Relaxed crystal structures

CeYSc2O6 (P21/m), relaxed in r2SCAN+U:
{"group": "P2_1/m", "cell": {"a": 5.768, "b": 7.981, "c": 5.524, "beta": 90.01}, "sites": [["Ce", "2e", 0.0585, 0.25, 0.9873], ["Y", "2e", 0.5586, 0.25, 0.5189], ["Sc", "2c", 0, 0, 0.5], ["Sc", "2b", 0.5, 0, 0], ["O", "2e", 0.4636, 0.25, 0.128], ["O", "2e", 0.9422, 0.25, 0.3948], ["O", "4f", 0.3074, 0.0651, 0.6914], ["O", "4f", 0.8001, 0.057, 0.8031]]}

CeGdSc2O6 (P21/m), relaxed in r2SCAN+U:
{"group": "P2_1/m", "cell": {"a": 5.782, "b": 7.999, "c": 5.552, "beta": 90.01}, "sites": [["Ce", "2e", 0.0569, 0.25, 0.9873], ["Gd", "2e", 0.5571, 0.25, 0.5176], ["Sc", "2c", 0, 0, 0.5], ["Sc", "2b", 0.5, 0, 0], ["O", "2e", 0.4636, 0.25, 0.1213], ["O", "2e", 0.9485, 0.25, 0.3949], ["O", "4f", 0.3049, 0.0621, 0.6939], ["O", "4f", 0.7998, 0.0563, 0.8022]]}
